Relaxed structures: Pa-3 FeS2(100) on I-4 Cu2ZnSnS4(100)

2 cells of FeS2(100) on 1 of Cu2ZnSnS4(100), with [010] along [010]; the film is strained by +0.1% and −0.1% in the plane and +0.1% along its normal. The learned potential PET-MAD placed the film on the substrate, for up to three pairs of terminations. DFT then relaxed up to 6 Å on each side of the interface, with the rest of the substrate held and the rest of the film rigid, and the same atoms of each slab alone.

The interface (18 Cu, 36 Fe, 108 S, 9 Sn and 9 Zn atoms), relaxed in r2SCAN+rVV10:
180
Lattice="5.3958 0 0 0 10.7689 0 0 0 61.44" pbc="T T F"
S 1.843 4.797 6.709
S 3.369 6.274 6.813
Sn 2.123 8.341 7.923
Zn 5.387 5.524 8.099
Cu 2.264 3.329 8.299
Cu 0.347 10.395 8.689
S 1.499 1.409 9.232
S 4.068 4.079 9.384
S 4.008 9.297 9.397
S 1.252 6.74 9.607
Cu 2.706 5.37 10.702
Zn 2.773 10.751 10.695
Sn 0.036 2.68 10.787
Cu 5.345 8.118 10.85
S 4.066 6.667 12.054
S 1.294 9.521 12.064
S 4.011 1.289 12.18
S 1.458 4.083 12.163
Cu 0 0 13.459
Cu 2.698 2.692 13.459
Zn 0 5.385 13.459
Sn 2.698 8.077 13.459
S 1.393 1.3 14.73
S 3.968 4.085 14.764
S 1.305 6.684 14.887
S 4.125 9.469 14.852
Zn 2.698 0 16.157
Sn 0 2.692 16.157
Cu 2.698 5.385 16.157
Cu 0 8.077 16.157
S 4.091 6.684 17.428
S 1.27 9.469 17.462
S 4.003 1.3 17.585
S 1.428 4.085 17.55
Cu 0 0 18.855
Cu 2.698 2.692 18.855
Zn 0 5.385 18.855
Sn 2.698 8.077 18.855
S 1.393 1.3 20.126
S 3.968 4.085 20.16
S 4.125 9.469 20.248
S 1.305 6.684 20.283
Zn 2.698 0 21.553
Sn 0 2.692 21.553
Cu 2.698 5.385 21.553
Cu 0 8.077 21.553
S 4.091 6.684 22.824
S 1.428 4.085 22.946
S 1.27 9.469 22.858
S 4.003 1.3 22.98
Cu 0 0 24.251
Cu 2.698 2.692 24.251
Zn 0 5.385 24.251
Sn 2.698 8.077 24.251
S 1.44 1.23 25.488
S 3.907 4.123 25.532
S 1.297 6.741 25.699
S 4.12 9.467 25.664
Sn 5.317 2.591 26.779
Cu 2.754 5.509 26.994
Cu 0.138 8.226 27.034
Zn 2.56 10.598 26.999
S 1.286 4.059 28.085
S 4.149 6.862 28.225
S 4.04 1.135 28.304
S 1.3 9.498 28.599
Cu 2.841 2.818 28.994
Zn 5.366 5.407 29.541
Cu 5.383 0.107 29.916
Sn 3.155 8.334 30.074
S 3.705 4.02 30.534
S 2.054 6.068 30.623
S 4.878 1.156 31.931
S 0.856 3.834 32.045
S 0.865 9.236 32.024
S 4.866 6.558 32.086
Fe 4.185 3.263 32.576
Fe 4.225 8.569 32.648
Fe 1.47 0.471 32.699
Fe 1.502 5.878 32.701
S 2.11 2.586 33.187
S 2.142 7.96 33.249
S 3.565 10.64 33.151
S 3.594 5.297 33.28
S 4.824 2.58 34.679
S 0.889 5.279 34.737
S 4.831 7.982 34.7
S 0.891 10.661 34.693
Fe 4.212 0.519 35.285
Fe 1.511 3.203 35.321
Fe 4.208 5.898 35.335
Fe 1.515 8.595 35.321
S 2.137 1.141 35.933
S 3.585 3.823 35.933
S 3.587 9.22 35.933
S 2.134 6.522 35.958
S 4.832 1.136 37.39
S 0.892 3.828 37.39
S 4.832 6.52 37.39
S 0.892 9.213 37.39
Fe 1.513 0.515 38.01
Fe 4.21 3.207 38.01
Fe 1.513 5.899 38.01
Fe 4.21 8.591 38.01
S 2.131 2.585 38.631
S 3.594 5.277 38.631
S 2.131 7.969 38.631
S 3.594 10.661 38.631
S 4.829 2.584 40.091
S 0.896 5.277 40.09
S 4.829 7.969 40.091
S 0.896 10.661 40.09
Fe 4.213 0.513 40.71
Fe 1.513 3.205 40.71
Fe 4.213 5.898 40.71
Fe 1.513 8.59 40.71
S 2.135 1.135 41.328
S 3.59 3.828 41.328
S 2.135 6.52 41.328
S 3.59 9.213 41.328
S 4.832 1.136 42.786
S 0.892 3.828 42.787
S 4.832 6.52 42.786
S 0.892 9.213 42.787
Fe 1.513 0.515 43.406
Fe 4.21 3.207 43.406
Fe 1.513 5.899 43.406
Fe 4.21 8.591 43.406
S 2.131 2.585 44.027
S 3.594 5.277 44.027
S 2.131 7.969 44.027
S 3.594 10.661 44.027
S 4.829 2.584 45.487
S 0.896 5.277 45.487
S 4.829 7.969 45.487
S 0.896 10.661 45.487
Fe 4.213 0.513 46.106
Fe 1.513 3.205 46.106
Fe 4.213 5.898 46.106
Fe 1.513 8.59 46.106
S 2.135 1.135 46.724
S 3.59 3.828 46.725
S 2.135 6.52 46.724
S 3.59 9.213 46.725
S 4.832 1.136 48.183
S 0.892 3.828 48.183
S 4.832 6.52 48.183
S 0.892 9.213 48.183
Fe 1.513 0.515 48.802
Fe 4.21 3.207 48.803
Fe 1.513 5.899 48.802
Fe 4.21 8.591 48.803
S 2.131 2.585 49.424
S 3.594 5.277 49.423
S 2.131 7.969 49.424
S 3.594 10.661 49.423
S 4.839 2.578 50.867
S 0.887 5.271 50.868
S 4.839 7.963 50.867
S 0.887 10.655 50.868
Fe 4.207 0.509 51.483
Fe 1.522 3.201 51.481
Fe 4.207 5.893 51.483
Fe 1.522 8.586 51.481
S 2.137 1.142 52.09
S 3.588 3.834 52.091
S 2.137 6.527 52.09
S 3.588 9.218 52.091
S 4.845 1.183 53.623
S 0.882 3.875 53.624
S 4.845 6.567 53.623
S 0.882 9.259 53.624
Fe 1.566 0.586 54.045
Fe 4.162 3.277 54.044
Fe 1.566 5.97 54.045
Fe 4.162 8.661 54.044
S 2.158 2.578 54.762
S 3.567 5.272 54.763
S 2.158 7.963 54.762
S 3.567 10.656 54.763

The strained slab of Pa-3 FeS2(100) alone (36 Fe and 72 S atoms), relaxed in r2SCAN+rVV10:
108
Lattice="5.3958 0 0 0 10.7689 0 0 0 35.84" pbc="T T F"
S 4.856 1.154 6.536
S 0.872 3.845 6.536
S 4.856 6.538 6.536
S 0.872 9.23 6.536
Fe 1.47 0.436 7.242
Fe 4.258 3.128 7.242
Fe 1.47 5.82 7.242
Fe 4.258 8.513 7.242
S 2.141 2.538 7.699
S 3.587 5.23 7.699
S 2.141 7.922 7.699
S 3.587 10.615 7.699
S 4.836 2.561 9.218
S 0.891 5.254 9.218
S 4.836 7.946 9.218
S 0.891 10.638 9.218
Fe 4.214 0.495 9.831
Fe 1.513 3.188 9.83
Fe 4.214 5.88 9.83
Fe 1.514 8.572 9.83
S 2.14 1.118 10.458
S 3.587 3.81 10.459
S 2.14 6.503 10.458
S 3.587 9.194 10.459
S 4.834 1.118 11.904
S 0.894 3.811 11.905
S 4.834 6.503 11.904
S 0.894 9.195 11.905
Fe 1.516 0.497 12.524
Fe 4.212 3.189 12.524
Fe 1.516 5.882 12.524
Fe 4.212 8.574 12.524
S 2.133 2.567 13.145
S 3.596 5.259 13.145
S 2.133 7.952 13.145
S 3.596 10.644 13.145
S 4.831 2.567 14.605
S 0.899 5.259 14.604
S 4.831 7.951 14.605
S 0.899 10.643 14.604
Fe 4.215 0.496 15.224
Fe 1.516 3.188 15.224
Fe 4.215 5.88 15.224
Fe 1.516 8.572 15.224
S 2.137 1.118 15.842
S 3.592 3.811 15.843
S 2.137 6.502 15.842
S 3.592 9.195 15.843
S 4.834 1.118 17.301
S 0.894 3.811 17.301
S 4.834 6.503 17.301
S 0.894 9.195 17.301
Fe 1.516 0.497 17.92
Fe 4.212 3.189 17.921
Fe 1.516 5.882 17.92
Fe 4.212 8.574 17.921
S 2.133 2.567 18.542
S 3.596 5.259 18.541
S 2.133 7.952 18.542
S 3.596 10.644 18.541
S 4.831 2.567 20.001
S 0.899 5.259 20.001
S 4.831 7.951 20.001
S 0.899 10.643 20.001
Fe 4.215 0.496 20.62
Fe 1.516 3.188 20.621
Fe 4.215 5.88 20.62
Fe 1.516 8.572 20.621
S 2.137 1.118 21.239
S 3.592 3.811 21.239
S 2.137 6.502 21.239
S 3.592 9.195 21.239
S 4.834 1.118 22.697
S 0.894 3.811 22.697
S 4.834 6.503 22.697
S 0.894 9.195 22.697
Fe 1.516 0.497 23.317
Fe 4.212 3.189 23.317
Fe 1.516 5.882 23.317
Fe 4.212 8.574 23.317
S 2.133 2.567 23.938
S 3.596 5.259 23.938
S 2.133 7.952 23.938
S 3.596 10.644 23.938
S 4.841 2.561 25.381
S 0.889 5.253 25.382
S 4.841 7.945 25.381
S 0.889 10.637 25.382
Fe 4.209 0.491 25.997
Fe 1.524 3.184 25.996
Fe 4.209 5.875 25.997
Fe 1.524 8.568 25.996
S 2.14 1.125 26.604
S 3.591 3.816 26.605
S 2.14 6.509 26.604
S 3.591 9.201 26.605
S 4.847 1.165 28.137
S 0.885 3.857 28.138
S 4.847 6.55 28.137
S 0.885 9.241 28.138
Fe 1.569 0.568 28.559
Fe 4.165 3.259 28.558
Fe 1.569 5.953 28.559
Fe 4.165 8.644 28.558
S 2.16 2.561 29.276
S 3.57 5.254 29.277
S 2.16 7.945 29.276
S 3.57 10.639 29.277

The interface (18 Cu, 36 Fe, 108 S, 9 Sn and 9 Zn atoms), relaxed in r2SCAN+rVV10:
180
Lattice="5.3958 0 0 0 10.7689 0 0 0 64" pbc="T T F"
S 1.429 9.623 7.745
S 3.938 6.584 7.809
Sn 2.661 8.156 9.058
Zn 5.148 5.97 9.509
Cu 0.255 10.191 9.451
Cu 2.686 2.675 10.276
S 1.24 1.166 10.602
S 4.138 4.163 10.654
S 4.058 9.38 10.733
S 1.423 6.748 10.752
Cu 2.729 5.372 12.029
Cu 0.019 8.05 12.013
Zn 2.709 10.719 12.027
Sn 0.029 2.676 12.118
S 4.102 6.687 13.329
S 1.262 9.462 13.367
S 3.975 1.28 13.492
S 1.463 4.11 13.463
Cu 0 0 14.755
Cu 2.698 2.692 14.755
Zn 0 5.385 14.755
Sn 2.698 8.077 14.755
S 1.393 1.3 16.026
S 3.968 4.085 16.06
S 4.125 9.469 16.148
S 1.305 6.684 16.183
Zn 2.698 0 17.453
Sn 0 2.692 17.453
Cu 2.698 5.385 17.453
Cu 0 8.077 17.453
S 4.091 6.684 18.724
S 1.428 4.085 18.846
S 1.27 9.469 18.758
S 4.003 1.3 18.881
Cu 0 0 20.151
Cu 2.698 2.692 20.151
Zn 0 5.385 20.151
Sn 2.698 8.077 20.151
S 1.393 1.3 21.422
S 3.968 4.085 21.456
S 4.125 9.469 21.544
S 1.305 6.684 21.579
Zn 2.698 0 22.849
Sn 0 2.692 22.849
Cu 2.698 5.385 22.849
Cu 0 8.077 22.849
S 4.091 6.684 24.119
S 1.428 4.085 24.242
S 1.27 9.469 24.154
S 4.003 1.3 24.276
Cu 0 0 25.547
Cu 2.698 2.692 25.547
Zn 0 5.385 25.547
Sn 2.698 8.077 25.547
S 1.37 1.316 26.818
S 3.943 4.081 26.847
S 4.131 9.518 26.923
S 1.281 6.688 26.958
Zn 2.751 0.098 28.247
Cu 2.586 5.288 28.232
Cu 0.038 8.139 28.229
Sn 5.325 2.661 28.254
S 3.94 6.78 29.3
S 1.378 9.518 29.457
S 1.309 4.043 29.671
S 3.867 1.477 29.863
Zn 5.366 5.789 30.646
Cu 5.092 10.572 30.56
Sn 2.775 8.176 31.041
Cu 2.538 2.986 31.272
S 1.685 6.136 31.984
S 4.964 8.902 32.018
S 2.559 3.182 33.496
S 3.885 0.584 33.553
S 3.973 5.952 33.583
S 2.487 8.667 33.67
Fe 4.535 3.965 34.249
Fe 1.888 6.64 34.188
Fe 4.491 9.343 34.177
Fe 1.887 1.255 34.258
S 5.171 1.864 34.725
S 1.217 4.569 34.715
S 5.186 7.238 34.741
S 1.182 9.958 34.751
S 2.471 1.846 36.233
S 3.927 4.54 36.229
S 2.471 7.228 36.248
S 3.917 9.925 36.243
Fe 1.855 3.91 36.813
Fe 4.541 1.226 36.855
Fe 4.548 6.608 36.856
Fe 1.837 9.306 36.864
S 1.215 0.603 37.483
S 5.17 3.292 37.469
S 1.224 5.987 37.467
S 5.163 8.679 37.476
S 3.922 0.604 38.922
S 2.467 3.296 38.922
S 3.922 5.989 38.922
S 2.467 8.681 38.922
Fe 1.844 1.225 39.542
Fe 4.544 3.917 39.542
Fe 1.844 6.61 39.542
Fe 4.544 9.302 39.542
S 5.161 1.848 40.163
S 1.228 4.54 40.163
S 5.161 7.232 40.163
S 1.228 9.924 40.163
S 2.464 1.848 41.623
S 3.927 4.54 41.622
S 2.464 7.232 41.623
S 3.927 9.925 41.622
Fe 4.544 1.227 42.242
Fe 1.847 3.919 42.242
Fe 4.544 6.611 42.242
Fe 1.847 9.303 42.242
S 1.225 0.604 42.86
S 5.165 3.297 42.86
S 1.225 5.989 42.86
S 5.165 8.681 42.86
S 3.922 0.604 44.319
S 2.467 3.296 44.318
S 3.922 5.989 44.319
S 2.467 8.681 44.318
Fe 1.844 1.225 44.938
Fe 4.544 3.917 44.938
Fe 1.844 6.61 44.938
Fe 4.544 9.302 44.938
S 5.161 1.848 45.559
S 1.228 4.54 45.559
S 5.161 7.232 45.559
S 1.228 9.924 45.559
S 2.464 1.848 47.019
S 3.927 4.54 47.019
S 2.464 7.232 47.019
S 3.927 9.925 47.019
Fe 4.544 1.227 47.638
Fe 1.847 3.919 47.638
Fe 4.544 6.611 47.638
Fe 1.847 9.303 47.638
S 1.225 0.604 48.257
S 5.165 3.297 48.257
S 1.225 5.989 48.257
S 5.165 8.681 48.257
S 3.922 0.604 49.715
S 2.467 3.296 49.715
S 3.922 5.989 49.715
S 2.467 8.681 49.715
Fe 1.844 1.225 50.335
Fe 4.544 3.917 50.334
Fe 1.844 6.61 50.335
Fe 4.544 9.302 50.334
S 5.161 1.848 50.956
S 1.228 4.54 50.955
S 5.161 7.232 50.956
S 1.228 9.924 50.955
S 2.474 1.854 52.399
S 3.917 4.546 52.4
S 2.474 7.239 52.399
S 3.917 9.931 52.4
Fe 4.552 1.231 53.014
Fe 1.841 3.924 53.014
Fe 4.552 6.615 53.014
Fe 1.841 9.308 53.014
S 1.223 0.598 53.623
S 5.168 3.29 53.622
S 1.223 5.983 53.623
S 5.168 8.674 53.622
S 3.913 0.558 55.156
S 2.48 3.25 55.155
S 3.913 5.942 55.156
S 2.48 8.634 55.155
Fe 1.797 1.155 55.575
Fe 4.597 3.846 55.577
Fe 1.797 6.54 55.575
Fe 4.597 9.231 55.577
S 5.188 1.854 56.294
S 1.202 4.545 56.295
S 5.188 7.238 56.294
S 1.202 9.929 56.295
